Relaxed structures from a DFT study of the aqueous cleavage of the Al-O bond of Al(OH)2(H2O)-OAl(OH)2(H2O) (a cluster model of Al2O3) by HO2⁻ (keeping its O-O bond); 3 further explicit waters

They can include metastable forms and fragments. Learned potentials proposed many of the starting structures.

The reactants' complex (2 Al, 15 H and 12 O atoms, charge -1, singlet), relaxed in B3LYP-D4 in a continuum of water:
29
pbc="F F F"
O -1.455 -1.407 1.059
Al -0.152 -1.73 -0.078
O 1.064 -2.87 0.473
O -0.973 -2.143 -1.576
O 0.778 -0.188 -0.348
Al 1.207 1.141 0.822
O 0.957 0.59 2.465
O 0.074 2.391 0.271
O 2.895 1.566 0.728
O 0.023 2.475 -2.396
O 0.118 1.062 -2.676
O -2.322 0.124 -2.304
O -2.408 1.081 0.309
O 2.253 -1.842 2.76
H -1.241 -1.44 2.001
H 0.778 -3.781 0.628
H -0.428 -2.426 -2.324
H 3.243 1.874 -0.119
H 0.045 0.443 2.75
H 0.126 3.267 0.678
H 0.041 2.504 -1.393
H 0.615 0.2 -1.25
H -0.844 0.76 -2.641
H -1.942 -0.768 -2.098
H -2.46 0.521 -1.408
H -1.588 1.627 0.315
H -2.111 0.206 0.661
H 1.881 -2.285 1.962
H 1.823 -0.955 2.731

The products' complex (2 Al, 15 H and 12 O atoms, charge -1, singlet), relaxed in B3LYP-D4 in a continuum of water:
29
pbc="F F F"
O 0.869 1.402 0.944
Al 0.186 2.139 -0.602
O -0.418 3.661 -0.004
O 1.512 2.17 -1.756
O -1.069 1.079 -1.21
Al -0.255 -2.046 0.912
O 1.256 -1.131 0.658
O -0.683 -2.776 -0.629
O 0.066 -3.126 2.253
O -1.564 -0.928 1.466
O -2.468 -0.448 0.434
O -0.252 -1.119 -2.758
O 2.319 -0.47 -1.848
O -0.868 1.199 2.882
H 1.09 0.407 0.853
H -0.888 4.243 -0.615
H 2.244 2.778 -1.585
H 2.134 0.501 -1.856
H 2.012 -1.424 1.187
H -1.553 -3.193 -0.697
H -0.649 -3.704 2.55
H 0.702 -0.927 -2.613
H -1.904 0.17 -0.128
H -0.797 0.364 -1.829
H -1.221 0.386 2.416
H 1.993 -0.758 -0.965
H 0.245 1.448 1.738
H -1.577 1.858 2.829
H -0.461 -1.755 -2.027

An intermediate (2 Al, 15 H and 12 O atoms, charge -1, singlet), relaxed in B3LYP-D4 in a continuum of water:
29
pbc="F F F"
O -0.561 -2.646 0.726
Al -0.429 -0.919 1.161
O -1.289 -0.432 2.626
O 1.296 -0.606 1.48
O -1.014 -0.092 -0.263
Al -0.222 0.05 -1.784
O 1.029 1.271 -1.723
O -1.212 0.178 -3.21
O -2.561 2.044 0.109
O 0.803 -1.545 -1.969
O 0.036 -2.76 -1.817
O 2.676 -1.785 -0.37
O 1.538 2.185 0.864
O -0.888 2.337 2.323
H -0.097 -3.295 1.273
H -2.251 -0.534 2.631
H 2.215 -1.315 0.41
H 1.528 0.342 1.389
H 1.417 1.632 -2.53
H -2.016 -0.356 -3.256
H -2.376 2.626 -0.644
H -1.515 2.429 1.569
H -0.196 -2.771 -0.821
H 3.44 -1.235 -0.606
H 1.664 -1.657 -1.339
H 1.321 1.942 -0.067
H 0.674 2.297 1.322
H -1.005 1.39 2.574
H -2.004 1.226 -0.057

An intermediate (2 Al, 15 H and 12 O atoms, charge -1, singlet), relaxed in B3LYP-D4 in a continuum of water:
29
pbc="F F F"
O -0.309 -2.725 0.84
Al -0.417 -0.999 1.171
O -1.209 -0.445 2.634
O 1.353 -0.454 1.348
O -1.116 -0.236 -0.211
Al -0.386 -0.072 -1.779
O 0.734 1.298 -1.765
O -1.643 0.024 -3
O -2.757 1.83 0.147
O 0.723 -1.496 -2.051
O -0.014 -2.744 -1.869
O 2.814 -1.68 -0.437
O 1.348 2.074 0.763
O -1.002 2.329 2.247
H 0.267 -3.283 1.38
H -0.907 -0.795 3.483
H 1.997 -0.915 0.717
H 1.453 0.546 1.177
H 0.824 1.852 -2.551
H -1.372 0.147 -3.919
H -2.66 2.371 -0.651
H -1.668 2.347 1.522
H -0.076 -2.827 -0.876
H 3.543 -1.144 -0.783
H 2.086 -1.619 -1.123
H 1.093 1.92 -0.185
H 0.508 2.279 1.242
H -1.041 1.387 2.539
H -2.168 1.034 -0.009

An intermediate (2 Al, 15 H and 12 O atoms, charge -1, singlet), relaxed in B3LYP-D4 in a continuum of water:
29
pbc="F F F"
O -2.443 -0.627 -2.075
Al -0.779 -1.076 -1.776
O -0.744 -2.595 -0.889
O 0.267 -1.042 -3.199
O 0 0.142 -0.693
Al 1.691 0.293 -0.088
O 1.718 -0.48 1.481
O 2.128 1.987 0.066
O 0.376 3.189 1.751
O 2.706 -0.656 -1.207
O 2.598 0.004 -2.513
O -1.622 1.572 0.748
O -0.361 -2.216 1.788
O -2.302 -0.452 2.466
H -2.61 0.129 -2.654
H -1.326 -3.313 -1.169
H 0.275 -1.813 -3.783
H -2.204 -0.265 3.412
H 2.52 -0.456 2.019
H 2.244 2.502 -0.744
H 1.06 2.826 1.126
H -0.988 2.189 1.186
H 1.764 -0.416 -2.881
H -0.662 0.708 -0.166
H -1.595 -1.122 2.258
H 0.436 -1.63 1.756
H -0.538 -2.417 0.834
H -1.886 0.914 1.439
H 0.278 4.122 1.508
